Relaxed structures from a DFT study of the aqueous cleavage of the Si-C bond of Si(OSiH3)2(OH)-CH3 (a cluster model of a low-k organosilicate) by water; 3 further explicit waters

They can include metastable forms and fragments. Learned potentials proposed many of the starting structures.

The reactants' complex (1 C, 18 H, 7 O and 3 Si atoms, singlet), relaxed in B3LYP-D4 in a continuum of water:
29
pbc="F F F"
O 1.078 0.67 0.814
Si -0.486 0.335 1.175
O -1.284 -0.034 -0.228
Si -2.024 -1.366 -0.882
O -0.581 -1.007 2.11
Si 0.162 -2.369 2.662
C -1.252 1.788 1.993
O 1.023 -0.561 -3.087
O 2.26 -1.119 -0.734
O -0.353 1.705 -2.364
O 1.552 2.923 -0.744
H 1.568 -0.003 0.252
H -3.273 -1.664 -0.142
H -1.118 -2.537 -0.811
H -2.334 -1.046 -2.292
H 1.138 -2.858 1.658
H -0.876 -3.4 2.892
H 0.865 -2.074 3.933
H -2.304 1.578 2.244
H -0.717 2.04 2.922
H -1.222 2.664 1.327
H 0.555 0.294 -2.911
H 1.635 -0.374 -3.815
H 1.83 -0.973 -1.618
H 1.98 -2.004 -0.453
H 0.311 2.243 -1.871
H -0.832 1.232 -1.657
H 1.256 3.723 -0.282
H 1.44 2.195 -0.09

The products' complex (1 C, 18 H, 7 O and 3 Si atoms, singlet), relaxed in B3LYP-D4 in a continuum of water:
29
pbc="F F F"
O 1.319 -1.073 0.268
Si -0.186 -1.022 0.88
O -0.122 -1.418 2.449
Si 0.746 -1.969 3.737
O -0.79 0.51 0.79
Si -0.903 1.831 1.791
C 1.382 2.374 -1.24
O 1.463 -1.396 -2.395
O -1.211 -2.039 0.132
O -1.284 -1.501 -2.532
O -1.982 1.005 -1.786
H -1.599 0.902 -0.892
H -0.177 -2.076 4.889
H 1.326 -3.298 3.427
H 1.835 -1.013 4.051
H -1.399 2.956 0.969
H 0.426 2.152 2.359
H -1.856 1.544 2.889
H 1.272 1.367 -1.664
H 2.096 2.955 -1.842
H 0.405 2.879 -1.24
H 1.433 -1.162 -0.718
H 1.783 -0.602 -2.849
H -1.309 -1.958 -0.85
H -1.861 -1.931 -3.181
H 0.501 -1.444 -2.607
H -1.611 -0.57 -2.429
H 1.752 2.294 -0.208
H -1.449 1.702 -2.199

An intermediate (1 C, 18 H, 7 O and 3 Si atoms, singlet), relaxed in B3LYP-D4 in a continuum of water:
29
pbc="F F F"
O 0.12 -1.333 0.745
Si -0.797 0.059 0.383
O 0.831 1.002 0.62
Si 1.537 1.675 1.937
O -2.154 -0.971 -0.055
Si -3.31 -0.899 -1.196
C -1.634 0.985 1.781
O -0.838 0.765 -1.17
O 2.475 0.216 -1.136
O 0.808 -0.39 -3.03
O 2.681 -1.935 0.232
H -0.423 -2.128 0.636
H 1.452 0.79 3.129
H 0.921 2.981 2.289
H 2.972 1.904 1.625
H -3.991 0.425 -1.242
H -4.342 -1.926 -0.886
H -2.791 -1.188 -2.562
H -1.541 2.073 1.641
H -1.167 0.741 2.751
H -2.702 0.737 1.857
H 1.916 -0.045 -1.95
H -0.276 1.552 -1.225
H 2.725 -0.663 -0.671
H 1.797 0.627 -0.447
H 0.703 -1.348 -3.139
H 0.041 -0.101 -2.477
H 1.748 -1.763 0.538
H 3.239 -1.844 1.02

A reactant or product on its own (8 H, 4 O and 3 Si atoms, singlet), relaxed in B3LYP-D4 in a continuum of water:
15
pbc="F F F"
O -2.441 0.734 0.45
Si -0.81 0.674 0.385
O -0.113 2.071 0.872
O -0.294 0.429 -1.129
Si 0.935 0.482 -2.228
O -0.396 -0.566 1.34
Si 0.429 -1.984 1.51
H -2.897 1.464 0.005
H -0.295 2.407 1.763
H 0.892 1.777 -2.947
H 2.237 0.339 -1.533
H 0.745 -0.633 -3.183
H 1.373 -1.848 2.644
H 1.174 -2.278 0.263
H -0.54 -3.069 1.789
